Relaxed structures: amorphous Y56Zr39Nb5 oxide

A learned potential made each cell by melting and quenching, and DFT then relaxed it at 0 K.

A cell of the glass, with its volume free (Nb2O63Y20Zr14), relaxed in r2SCAN+rVV10:
99
Lattice="11.0035 0 0 0 11.0035 0 0 0 11.0035" pbc="T T T"
O 8.2 2.876 0.118
O 8.03 5.601 0.188
Zr 6.491 4.11 0.437
O 4.578 5.024 0.39
Y 0.008 10.919 0.393
O 0.373 7.4 0.799
Y 9.068 7.712 0.782
Zr 7.735 0.842 0.887
Y 9.783 4.018 1.322
O 5.467 7.67 1.335
O 2.943 2.499 1.385
O 1.054 4.475 1.431
O 6.132 2.336 1.488
O 6.346 10.494 1.617
O 9.159 10.607 1.562
O 10.826 2.042 1.747
O 2.698 7.124 1.697
Y 4.432 0.84 1.916
Zr 4.554 6.092 2.109
O 9.823 6.124 2.311
O 6.311 4.844 2.414
Zr 0.846 6.233 2.489
O 7.869 8.029 2.532
O 4.114 9.695 2.648
O 0.526 10.421 2.554
Zr 6.03 8.96 2.928
O 8.159 1.449 2.98
Zr 10.109 0.72 3.231
Y 1.933 3.07 3.338
O 8.742 4.043 3.411
O 3.217 5.2 3.429
Zr 6.953 3.033 3.611
Y 2.205 9.626 3.596
O 2.863 0.958 3.651
Y 7.841 6.18 3.701
O 5.524 1.443 4.05
O 0.631 4.776 4.105
O 5.536 7.05 4.056
O 0.876 7.549 4.08
O 0.203 1.925 4.594
O 6.621 9.699 4.665
O 9.508 10.799 5.024
O 6.456 4.547 5.073
Nb 3.961 1.104 5.24
O 3.367 3.1 5.242
Y 4.41 5.287 5.268
Y 9.97 3.597 5.354
Y 10.143 8.661 5.391
O 7.961 2.553 5.484
O 8.284 7.454 5.467
O 1.177 9.878 5.487
O 3.912 10.224 5.464
Y 7.396 0.431 5.606
Zr 1.229 6.087 5.647
O 3.189 6.942 6.135
Y 6.432 8.187 6.224
O 10.396 5.485 6.315
Y 0.299 0.533 6.556
O 5.341 1.678 6.585
O 2.458 1.208 6.732
O 1.711 4.566 6.937
O 0.659 7.667 6.854
Y 2.737 9.003 6.883
Y 6.74 3.619 7.139
O 4.57 4.34 7.335
O 6.906 10.071 7.35
O 9.859 9.648 7.424
O 10.471 2.438 7.49
Zr 2.997 3.082 7.459
O 6.218 6.654 7.895
O 7.568 1.803 8.18
O 8.628 4.433 8.273
O 1.355 10.06 8.312
Y 0.04 5.134 8.44
O 4.149 9.928 8.436
Y 5.618 0.653 8.497
Zr 0.009 8.462 8.65
O 9.664 6.863 8.926
O 3.781 1.838 8.984
Zr 9.234 2.531 9.126
Y 8.356 10.017 9.058
Y 4.338 5.592 9.197
Zr 7.746 6.164 9.171
O 2.501 4.179 9.371
O 6.269 4.501 9.449
O 1.387 6.97 9.367
Zr 2.774 0.109 9.494
O 9.337 0.766 10.126
O 3.849 7.575 10.133
O 7.446 8.147 10.058
O 1.267 1.339 10.204
O 10.708 3.757 10.177
O 6.779 10.966 10.206
O 10.065 9.204 10.27
Y 5.441 9.134 10.718
Zr 1.735 3.165 10.948
O 1.844 9.585 10.878
O 4.114 10.93 10.945
Nb 2.113 7.769 10.965

A cell of the glass, with its volume free (Nb2O63Y20Zr14), relaxed in r2SCAN+rVV10:
99
Lattice="10.9685 0 0 0 10.9685 0 0 0 10.9685" pbc="T T T"
Y 2.722 8.253 0.12
O 9.852 9.767 0.111
O 5.369 2.057 0.449
O 7.689 5.074 0.722
Y 3.222 1.267 0.815
O 6.914 10.026 0.83
O 1.643 10.136 0.826
O 8.182 1.316 0.965
Y 3.263 4.873 0.957
Zr 6.252 6.457 1.072
O 4.797 7.997 1.107
Y 10.214 2.081 1.194
O 10.399 5.102 1.504
O 2.382 6.741 1.798
Zr 6.361 0.955 1.877
O 1.313 1.64 2.177
Y 8.854 9.326 2.29
O 5.031 5.534 2.539
O 7.569 7.218 2.535
O 4.513 0.491 2.616
O 3.407 3.215 2.553
O 10.856 8.502 2.711
O 9.967 0.255 2.849
Y 8.357 4.59 2.781
Y 0.463 6.454 2.971
Y 1.102 10.357 2.98
O 6.931 2.554 3.119
O 9.553 2.935 3.209
Y 3.982 7.444 3.243
O 7.348 10.846 3.41
Nb 1.962 2.641 3.749
O 2.966 9.27 3.926
Zr 8.68 1.243 4.035
Y 5.254 3.687 4.031
O 1.216 4.416 4
O 9.557 5.877 4.132
O 2.18 6.877 4.526
O 2.369 0.874 4.568
Zr 7.744 7.077 4.648
O 7.107 4.958 4.654
Y 4.393 10.883 4.716
O 8.783 8.766 4.753
O 0.272 2.198 4.92
O 5.576 7.52 4.944
O 3.254 3.156 5.173
O 0.568 10.085 5.226
Y 10.33 4.193 5.476
O 5.583 1.769 5.618
Zr 1.866 8.502 5.724
O 8.908 0.487 5.899
Y 2.575 5.156 5.859
O 4.989 4.632 6.097
Zr 0.978 0.938 6.337
O 5.776 9.867 6.327
Zr 9.811 9.53 6.409
O 8.264 6.511 6.536
O 3.261 9.667 6.585
O 8.562 3.451 6.654
Zr 7.015 4.843 6.848
O 0.672 5.256 6.771
O 0.2 7.994 6.773
Zr 4.949 8.135 6.836
O 3.114 7.023 7.037
Zr 4.404 2.722 7.073
Y 6.927 0.496 7.179
O 2.623 1.529 7.361
O 0.138 2.49 7.521
O 6.066 6.668 7.745
O 0.182 10.671 7.763
O 2.971 4.07 8.027
O 8.601 9.434 7.984
O 5.05 1.217 8.214
O 5.762 3.856 8.309
Y 0.938 6.654 8.503
Zr 9.429 2.969 8.579
Y 8.151 7.351 8.593
Y 3.555 10.668 8.575
O 7.836 1.751 8.824
O 8.224 4.893 8.846
Y 4.336 5.713 8.812
Zr 1.647 2.831 9.027
O 4.516 8.418 9.026
O 6.488 10.219 9.162
O 1.597 8.838 9.305
O 0.129 4.287 9.457
O 10.035 6.923 9.633
O 2.099 0.877 9.773
O 10.416 1.285 9.978
O 2.586 6.237 10.045
Zr 0.513 10.407 10.005
Y 8.35 0.038 10.169
Y 6.712 3.389 10.278
O 6.885 7.596 10.425
Nb 5.7 9.226 10.503
O 9.042 3.286 10.637
Zr 9.637 5.22 10.653
O 2.415 3.205 10.845
O 5.157 5.143 10.774
O 4.144 10.309 10.78

A cell of the glass, with its volume free (Nb2O63Y20Zr14), relaxed in r2SCAN+rVV10:
99
Lattice="10.935 0 0 0 10.935 0 0 0 10.935" pbc="T T T"
O 5.711 0.139 0.08
Y 7.37 7.704 0.378
O 6.326 3.415 0.508
Y 1.911 10.507 0.669
O 9.068 0.558 0.799
O 0.698 5.89 0.824
Y 10.876 2.055 1.143
O 9.026 8.976 1.198
Zr 10.748 7.816 1.421
Y 7.835 2.268 1.535
O 3.265 5.234 1.517
O 1.978 1.616 1.563
Y 3.657 7.585 1.609
O 9.513 4.036 1.78
O 4.553 2.129 1.952
O 5.764 8.522 1.964
Y 5.237 10.723 2.187
O 7.07 6.083 2.257
O 0.284 9.868 2.268
Y 5.212 4.489 2.377
O 3.181 9.896 2.425
O 1.681 7.696 2.578
O 7.016 0.794 3.008
Y 1.349 5.476 3.016
Y 9.105 10.519 2.957
O 9.868 1.656 3.054
O 10.086 6.511 3.074
Zr 2.896 2.03 3.345
O 7.038 3.451 3.319
Zr 8.563 4.974 3.339
O 4.606 6.501 3.612
O 1.435 3.417 3.733
Zr 6.516 7.564 3.727
O 8.142 8.704 3.761
Zr 1.657 9.657 3.883
O 4.409 0.724 4.127
O 4.423 3.319 4.234
O 1.663 0.693 4.357
Nb 5.987 2.007 4.434
O 9.395 4.087 4.894
O 7.716 6.235 4.871
Y 10.751 2.277 4.978
Y 9.635 7.615 5.028
O 10.819 9.468 5.02
O 1.489 6.251 5.125
O 2.921 8.895 5.266
O 5.732 8.473 5.442
O 6.346 0.477 5.54
Y 3.71 6.879 5.599
O 9.212 0.904 5.879
O 6.413 2.966 5.999
Y 4.387 10.401 6.045
O 8.552 9.001 6.569
Y 8.178 4.83 6.7
O 10.047 6.312 6.748
Zr 10.139 10.343 6.835
O 3.686 1.4 6.885
Zr 0.994 5.314 6.885
O 0.281 3.501 6.962
O 3.063 5.178 7.036
Zr 6.75 8.442 7.298
O 0.622 0.832 7.353
Y 7.31 1.149 7.351
Y 4.431 3.449 7.441
O 4.932 7.221 7.492
O 7.702 6.808 7.835
O 8.322 2.978 7.904
O 6.153 4.841 7.902
O 5.895 10.218 7.915
O 10.874 8.81 8.143
O 3.141 9.858 8.113
Zr 2.378 0.971 8.308
O 9.111 0.309 8.579
Zr 9.542 7.195 8.648
Y 10.266 2.368 8.698
O 0.887 6.188 8.794
O 5.917 2.238 8.885
O 2.751 2.823 9.022
O 9.155 5.064 9.004
Nb 5.202 6.22 9.14
Y 1.912 8.204 9.09
Zr 7.133 3.814 9.545
O 8.4 8.764 9.473
O 4.515 4.432 9.713
Zr 4.753 9.941 9.664
O 5.756 8.122 9.773
O 3.456 6.697 9.866
O 3.308 0.514 10.108
O 0.375 0.675 10.23
Y 2.327 4.853 10.29
O 6.696 5.808 10.318
Zr 9.673 10.201 10.306
O 0.478 3.557 10.398
O 8.827 2.987 10.517
Y 4.531 2.248 10.669
O 0.507 8.884 10.712
O 9.47 6.855 10.848
O 3.294 8.972 10.81
Zr 9.964 4.871 10.868

A cell of the glass, with its volume free (NbO64Y21Zr15), relaxed in r2SCAN+rVV10:
101
Lattice="11.1413 0 0 0 11.1413 0 0 0 11.1413" pbc="T T T"
Y 7.44 10.031 0.334
O 0.456 1.708 0.949
O 7.319 2.47 0.942
O 1.77 4.358 1.014
O 5.792 8.379 0.999
O 4.099 5.826 1.084
O 0.675 6.92 1.116
Zr 1.457 8.826 1.195
O 2.282 10.884 1.358
O 9.067 11.104 1.425
O 7.973 6.058 1.481
Zr 5.969 6.373 1.605
Zr 9.336 1.899 1.654
Y 9.627 7.495 1.727
Y 4.313 10.049 1.687
O 10.015 3.894 1.82
O 6.285 10.923 2.145
O 3.799 2.096 2.209
O 11.034 9.214 2.377
O 2.907 8.501 2.46
Y 5.943 1.908 2.607
Y 3.634 4.277 2.567
O 5.952 4.486 2.663
Y 0.601 5.191 2.719
O 8.338 8.951 2.689
Y 1.767 1.437 2.788
Y 8.266 4.596 3.251
O 10.459 1.133 3.402
O 7.992 2.291 3.426
Zr 9.736 10.321 3.405
O 10.011 6.211 3.59
O 5.76 7.294 3.653
O 1.179 3.388 3.808
O 2.449 5.904 3.813
Y 6.664 9.495 3.947
O 4.459 10.025 4.065
Y 3.559 7.846 4.355
O 3.904 3.554 4.679
O 1.578 0.839 4.866
O 5.798 1.169 4.853
O 8.203 10.857 4.891
O 10.528 9.144 4.999
O 7.904 5.548 5.248
Zr 0.134 2.374 5.292
Zr 7.9 1.641 5.433
O 9.335 3.191 5.371
Y 9.794 7.093 5.623
Zr 6.297 6.79 5.711
O 7.921 8.137 5.73
Y 2.58 4.972 5.829
Zr 4.815 2.575 6.037
O 4.279 6.463 6.013
O 5.65 8.839 6.039
O 2.746 9.219 6.001
O 6.647 3.342 6.055
Y 0.774 10.354 6.065
Zr 4.436 10.458 6.112
O 10.508 0.891 6.493
O 1.241 3.311 6.665
O 1.214 6.525 6.87
Zr 8.187 4.298 7.044
O 3.718 1.11 7.079
O 10.045 5.13 7.06
O 6.12 0.085 7.291
O 3.937 3.943 7.403
Y 7.486 9.515 7.44
O 8.312 2.268 7.642
O 6.816 6.021 7.572
Y 2.564 8.157 7.979
O 9.734 7.404 8.109
O 0.922 9.689 8.121
Y 2.454 2.58 8.349
Nb 0.122 5.802 8.407
O 4.263 9.6 8.37
O 9.289 10.197 8.511
Y 9.854 1.113 8.561
Y 5.324 4.96 8.836
Zr 5.072 0.396 9.127
O 7.591 4.336 9.144
O 3.875 6.671 9.134
O 1.452 4.612 9.257
O 6.882 8.57 9.305
Zr 10.567 8.877 9.306
O 0.635 1.851 9.385
O 5.395 2.572 9.376
O 0.925 7.297 9.408
Y 8.117 6.575 9.732
O 7.157 0.508 9.82
O 3.145 0.987 9.817
O 10.104 5.342 9.888
Zr 7.362 2.503 10.095
Zr 5.004 8.23 10.113
O 6.078 6.311 10.542
O 9.394 2.242 10.551
O 5.151 10.332 10.749
Zr 1.452 0.51 10.772
O 9.172 8.286 10.836
O 0.431 9.947 10.782
Y 0.037 3.614 10.893
Y 2.392 6.128 10.888
O 3.028 8.426 10.934

A cell of the glass, with its volume free (Nb2O63Y20Zr14), relaxed in r2SCAN+rVV10:
99
Lattice="10.9636 0 0 0 10.9636 0 0 0 10.9636" pbc="T T T"
Zr 10.059 2.671 0.146
O 0.604 6.764 0.35
O 3.95 9.24 0.427
O 6.338 5.602 0.473
O 7.71 8.084 0.529
Zr 2.068 8.259 0.527
O 3.389 6.524 0.618
Y 5.467 7.727 0.589
Y 2.437 1.1 0.746
Y 5.974 1.411 0.736
O 8.209 3.572 0.776
Y 8.463 10.21 0.82
O 10.813 9.235 0.897
O 2.858 3.347 1.094
O 9.507 1.145 1.369
Y 9.633 7.19 1.413
Y 1.43 5.034 1.492
O 5.488 3.385 1.622
O 0.09 3.347 1.695
O 6.729 10.662 2.047
O 4.154 1.114 2.087
Zr 7.066 4.494 2.226
O 1.273 0.352 2.368
O 1.914 8.398 2.535
O 5.179 8.232 2.658
O 8.085 6.212 2.853
O 9.08 9.133 2.929
O 10.68 5.826 2.981
Zr 0.279 9.755 2.99
Y 3.946 3.152 3.204
O 2.82 5.252 3.345
Y 10.573 2.343 3.452
O 8.481 3.672 3.486
Y 4.875 10.693 3.579
Y 7.038 8.015 3.709
O 6.454 1.475 3.921
Y 3.649 7.291 3.857
O 5.914 4.371 4.022
Y 8.104 0.023 4.155
O 10.338 0.318 4.183
O 1.76 2.8 4.231
Nb 9.327 5.516 4.424
O 6.451 9.773 4.888
O 4.044 1.559 4.95
Zr 7.081 2.947 5.046
O 10.483 3.975 4.975
O 0.288 8.962 5.048
O 3.629 9.279 4.969
Y 1.391 5.052 5.051
O 5.511 7.149 5.126
O 8.23 7.047 5.326
O 8.723 1.784 5.635
O 10.583 6.431 5.555
O 1.736 0.146 5.694
Nb 2.47 1.924 5.852
O 8.255 4.601 5.929
O 2.406 6.951 5.925
O 8.919 10.032 6.094
Zr 2.063 9.049 6.242
Zr 10.602 0.221 6.266
O 2.769 4.018 6.419
Zr 9.647 8.109 6.393
Y 6.374 5.668 6.489
Y 5.404 8.854 6.674
O 0.524 2.092 6.812
O 6.074 3.384 6.763
Y 9.683 3.33 7.047
O 0.365 9.618 7.503
O 4.723 6.626 7.636
O 7.542 8.608 7.571
O 3.019 1.648 7.706
O 0.49 4.767 7.744
Zr 2.985 5.827 7.72
O 3.446 9.325 7.736
O 5.822 0.043 7.839
O 9.561 0.73 8.106
Y 5.049 2.155 8.235
O 9.77 7.259 8.222
Zr 7.816 10.658 8.364
O 7.199 5.893 8.562
Y 1.55 3.034 8.718
O 1.826 6.93 8.947
O 3.396 4.227 9.026
O 9.144 3.426 9.222
Zr 0.054 5.983 9.354
Zr 7.942 7.646 9.377
O 5.829 8.708 9.54
Zr 4.189 10.004 9.505
Y 0.044 10.408 9.544
O 8.99 9.484 9.635
O 5.987 3.258 9.891
Zr 7.596 4.486 9.963
O 7.359 0.503 10.181
O 4.295 0.957 10.205
O 0.646 1.514 10.187
O 2.048 9.953 10.173
O 0.548 4.257 10.356
O 9.102 6.103 10.449
Y 4.367 4.521 10.954

A cell of the glass, with its volume free (Nb2O63Y20Zr14), relaxed in r2SCAN+rVV10:
99
Lattice="11.1851 0 0 0 11.1851 0 0 0 11.1851" pbc="T T T"
O 6.424 8.657 0.048
O 10.048 6.658 0.132
Y 1.519 3.491 0.539
O 6.051 0.114 0.617
O 1.861 7.19 0.584
Y 7.632 1.702 0.719
Nb 8.692 5.399 0.672
Zr 11.155 0.316 0.793
O 3.483 2.269 0.829
O 5.085 6.051 0.84
Nb 4.58 4.245 0.858
O 1.78 10.671 1.163
O 3.934 9.15 1.431
O 11.021 4.679 1.618
O 8.353 3.811 1.735
Zr 0.317 6.615 1.711
O 0.529 1.996 1.797
Zr 5.832 9.636 1.821
O 3.003 4.736 2.105
O 7.968 6.293 2.143
Y 3.548 7.162 2.241
O 10.597 10.467 2.415
Y 3.103 0.544 2.487
O 8.708 1.5 2.582
O 5.377 3.7 2.617
O 10.128 7.645 2.742
Y 10.217 3.097 3.02
O 7.582 9.861 3.148
O 5.843 7.867 3.227
O 5.029 11.013 3.236
O 1.497 7.203 3.278
Y 7.198 4.535 3.625
Zr 8.311 7.985 3.654
O 2.711 2.38 3.77
Y 0.513 9.103 3.788
Y 9.238 11.166 3.942
Zr 3.837 4.135 3.958
O 2.134 10.608 4.14
O 3.642 6.198 4.283
O 10.77 1.636 4.763
O 8.798 3.632 4.835
O 7.865 6.307 4.781
O 9.7 9.07 4.838
O 0.265 4.45 4.931
Y 6.112 10.417 4.96
O 5.487 4.634 5.178
Y 5.465 7.058 5.231
Zr 1.487 2.432 5.423
O 4.49 9.003 5.538
Y 1.783 6.16 5.634
O 7.186 8.595 5.661
O 8.063 0.871 5.757
O 2.802 3.962 5.779
O 1.549 8.604 5.768
Y 9.648 5.561 5.884
Zr 2.967 10.191 5.939
Zr 9.546 2.316 6.294
O 2.46 1.003 6.389
O 5.282 0.282 6.658
O 11.161 6.785 6.915
O 0.332 2.469 7.307
O 6.455 3.123 7.439
Y 4.397 4.099 7.359
O 3.094 5.988 7.375
O 11.097 10.848 7.411
Zr 6.835 1.159 7.514
O 9.481 4.12 7.478
Zr 7.88 8.446 7.52
Zr 0.543 8.918 7.532
O 8.384 6.448 7.779
O 2.356 9.876 7.903
O 8.983 1.723 8.221
O 7.58 10.394 8.263
O 9.727 8.709 8.439
Y 1.729 0.781 8.486
O 6.227 8.176 8.542
O 3.485 2.475 8.685
Y 7.508 4.529 8.729
O 5.465 5.411 8.84
Zr 10.642 3.248 9.078
Y 10.311 6.626 9.099
Y 9.632 10.904 9.071
O 1.007 7.825 9.222
O 6.211 1.12 9.445
Y 2.498 6.215 9.418
O 0.555 4.866 9.553
Y 5.763 10.115 9.723
O 3.905 7.858 9.973
O 3.675 11.091 9.987
O 0.445 10.539 10.108
Zr 4.438 1.749 10.235
O 0.646 2.061 10.186
Zr 5.689 7.003 10.161
O 9.114 3.975 10.273
O 7.494 5.939 10.545
O 3.271 4.494 10.657
Y 2.31 9.312 10.717
O 9.281 0.623 11.036
O 5.887 3.22 11.084
